Relaxed crystal structures

PbTa2O6 (P-31m), relaxed in r2SCAN+rVV10:
{"group": "P-31m", "cell": {"a": 5.323, "c": 5.248}, "sites": [["Pb", "1a", 0, 0, 0], ["Ta", "2d", "1/3", "2/3", 0.5], ["O", "6k", 0.3844, 0, 0.2909]]}

BiTaO4 (C2/c), relaxed in r2SCAN+rVV10:
{"group": "I2/c", "cell": {"a": 5.616, "b": 11.14, "c": 5.036, "beta": 96.8}, "sites": [["Bi", "4e", 0, 0.6424, 0.25], ["Ta", "4e", 0, 0.092, 0.25], ["O", "8f", 0.2202, 0.032, 0.0099], ["O", "8f", 0.1497, 0.209, 0.4915]]}

TaSbO4 (C2/c), relaxed in r2SCAN+rVV10:
{"group": "C2/c", "cell": {"a": 12.137, "b": 4.932, "c": 5.489, "beta": 102.74}, "sites": [["Ta", "4c", 0.25, 0.25, 0], ["Sb", "4e", 0, 0.2997, 0.25], ["O", "8f", 0.1982, 0.0296, 0.6982], ["O", "8f", 0.0941, 0.4155, 0.9628]]}

BiTaO4 (P2/c), relaxed in r2SCAN+rVV10:
{"group": "P2/c", "cell": {"a": 5.267, "b": 5.608, "c": 5.381, "beta": 96.83}, "sites": [["Bi", "2f", 0.5, 0.7166, 0.25], ["Ta", "2e", 0, 0.1776, 0.25], ["O", "4g", 0.2122, 0.9261, 0.4868], ["O", "4g", 0.2497, 0.4022, 0.3833]]}

TaSbO4 (C2/c), relaxed in r2SCAN+rVV10:
{"group": "I2/c", "cell": {"a": 5.708, "b": 11.093, "c": 4.962, "beta": 98.47}, "sites": [["Sb", "4e", 0, 0.6621, 0.25], ["Ta", "4e", 0, 0.0827, 0.25], ["O", "8f", 0.2087, 0.0326, -0.0049], ["O", "8f", 0.1436, 0.212, 0.505]]}

YTaO4 (C2/c), relaxed in r2SCAN+rVV10:
{"group": "I2/c", "cell": {"a": 5.312, "b": 10.916, "c": 5.049, "beta": 95.48}, "sites": [["Y", "4e", 0, 0.6314, 0.25], ["Ta", "4e", 0, 0.1019, 0.25], ["O", "8f", 0.2424, 0.0312, 0.0297], ["O", "8f", 0.1582, 0.2106, 0.4965]]}
